Relaxed structures: Hf6PdIn2

One point defect at a time was put into Hf6PdIn2: In vacancy; Hf-on-In antisite; In-on-Hf antisite (13-fold site). The perfect cell has 27 atoms. Its lattice was held, and the atoms relaxed.

Hf6PdIn2 (P-62m), relaxed in r2SCAN:
{"group": "P-62m", "cell": {"a": 8.078, "c": 3.396}, "sites": [["Hf", "3f", 0, 0.6069, 0], ["Hf", "3g", 0, 0.2587, 0.5], ["In", "2d", "1/3", "2/3", 0.5], ["Pd", "1a", 0, 0, 0]]}

Hf6PdIn2 (P-62m), relaxed in r2SCAN+SOC:
{"group": "P-62m", "cell": {"a": 8.073, "c": 3.393}, "sites": [["Hf", "3f", 0, 0.6069, 0], ["Hf", "3g", 0, 0.2588, 0.5], ["In", "2d", "1/3", "2/3", 0.5], ["Pd", "1a", 0, 0, 0]]}

A neutral In vacancy in Hf6PdIn2 (P-62m), 27-atom cell, relaxed in r2SCAN:
{"group": "P-6", "cell": {"a": 8.078, "c": 10.188}, "sites": [["Hf", "3j", 0.2558, 0.2369, 0], ["Hf", "3k", 0.4138, 0.0325, 0.5], ["Hf", "6l", 0.0003, 0.737, 0.3345], ["Hf", "6l", 0.0538, 0.4332, 0.151], ["In", "1e", "2/3", "1/3", 0], ["In", "2h", "1/3", "2/3", 0.3568], ["In", "2i", "2/3", "1/3", 0.295], ["Pd", "1b", 0, 0, 0.5], ["Pd", "2g", 0, 0, 0.1781]]}

A neutral In vacancy in Hf6PdIn2 (P-62m), 27-atom cell, relaxed in PBEsol:
{"group": "P-6", "cell": {"a": 8.023, "c": 10.065}, "sites": [["Hf", "3j", 0.2596, 0.2426, 0], ["Hf", "3k", 0.411, 0.0314, 0.5], ["Hf", "6l", 0.0002, 0.7352, 0.3332], ["Hf", "6l", 0.0485, 0.4289, 0.1516], ["In", "1e", "2/3", "1/3", 0], ["In", "2h", "1/3", "2/3", 0.3558], ["In", "2i", "2/3", "1/3", 0.2979], ["Pd", "1b", 0, 0, 0.5], ["Pd", "2g", 0, 0, 0.1759]]}

A neutral Hf-on-In antisite in Hf6PdIn2 (P-62m), 27-atom cell, relaxed in r2SCAN:
{"group": "P-6", "cell": {"a": 8.078, "c": 10.188}, "sites": [["Hf", "1c", "1/3", "2/3", 0], ["Hf", "3j", 0.0007, 0.7423, 0], ["Hf", "3k", 0.0037, 0.3958, 0.5], ["Hf", "6l", 0.001, 0.739, 0.3328], ["Hf", "6l", 0.3945, 0.0033, 0.1627], ["In", "1e", "2/3", "1/3", 0], ["In", "2h", "1/3", "2/3", 0.3279], ["In", "2i", "2/3", "1/3", 0.3337], ["Pd", "1b", 0, 0, 0.5], ["Pd", "2g", 0, 0, 0.1717]]}

A neutral Hf-on-In antisite in Hf6PdIn2 (P-62m), 27-atom cell, relaxed in PBEsol:
{"group": "P-6", "cell": {"a": 8.023, "c": 10.065}, "sites": [["Hf", "1c", "1/3", "2/3", 0], ["Hf", "3j", 0.2596, 0.2594, 0], ["Hf", "3k", 0.0018, 0.3941, 0.5], ["Hf", "6l", 0.0009, 0.7368, 0.3331], ["Hf", "6l", 0.3923, 0.0015, 0.1631], ["In", "1e", "2/3", "1/3", 0], ["In", "2h", "1/3", "2/3", 0.3295], ["In", "2i", "2/3", "1/3", 0.3324], ["Pd", "1b", 0, 0, 0.5], ["Pd", "2g", 0, 0, 0.1722]]}

A neutral In-on-Hf antisite (13-fold site) in Hf6PdIn2 (P-62m), 27-atom cell, relaxed in r2SCAN:
{"group": "Amm2", "cell": {"a": 10.188, "b": 13.992, "c": 8.078}, "sites": [["Hf", "2b", 0.5, 0, 0.7409], ["Hf", "4c", 0.1648, 0, 0.7448], ["Hf", "4c", 0.3455, 0, 0.3959], ["Hf", "4d", 0, 0.1953, 0.8075], ["Hf", "4e", 0.5, 0.128, 0.131], ["Hf", "8f", 0.1671, 0.132, 0.1259], ["Hf", "8f", 0.3241, 0.1961, 0.8033], ["In", "2a", 0, 0, 0.3772], ["In", "4e", 0.5, 0.1708, 0.5027], ["In", "8f", 0.1655, 0.1653, 0.4994], ["Pd", "2a", 0, 0, 0.0035], ["Pd", "4c", 0.3326, 0, 0.0002]]}

A neutral In-on-Hf antisite (13-fold site) in Hf6PdIn2 (P-62m), 27-atom cell, relaxed in PBEsol:
{"group": "Amm2", "cell": {"a": 10.065, "b": 13.896, "c": 8.023}, "sites": [["Hf", "2b", 0.5, 0, 0.7388], ["Hf", "4c", 0.1641, 0, 0.743], ["Hf", "4c", 0.3445, 0, 0.3947], ["Hf", "4d", 0, 0.1945, 0.8081], ["Hf", "4e", 0.5, 0.1289, 0.1323], ["Hf", "8f", 0.1675, 0.133, 0.1269], ["Hf", "8f", 0.3242, 0.1954, 0.8039], ["In", "2a", 0, 0, 0.3754], ["In", "4e", 0.5, 0.1708, 0.5026], ["In", "8f", 0.1653, 0.1652, 0.4993], ["Pd", "2a", 0, 0, 0.0045], ["Pd", "4c", 0.3326, 0, 0]]}

A neutral In-on-Hf antisite (13-fold site) in Hf6PdIn2 (P-62m), 27-atom cell, relaxed in r2SCAN+SOC:
{"group": "Amm2", "cell": {"a": 10.178, "b": 13.983, "c": 8.073}, "sites": [["Hf", "2b", 0.5, 0, 0.7407], ["Hf", "4c", 0.1648, 0, 0.7446], ["Hf", "4c", 0.3452, 0, 0.3959], ["Hf", "4d", 0, 0.1953, 0.8075], ["Hf", "4e", 0.5, 0.1281, 0.1309], ["Hf", "8f", 0.1671, 0.132, 0.1261], ["Hf", "8f", 0.3245, 0.1961, 0.8033], ["In", "2a", 0, 0, 0.3774], ["In", "4e", 0.5, 0.1706, 0.5026], ["In", "8f", 0.1656, 0.1654, 0.4994], ["Pd", "2a", 0, 0, 0.0034], ["Pd", "4c", 0.3326, 0, 0.0002]]}
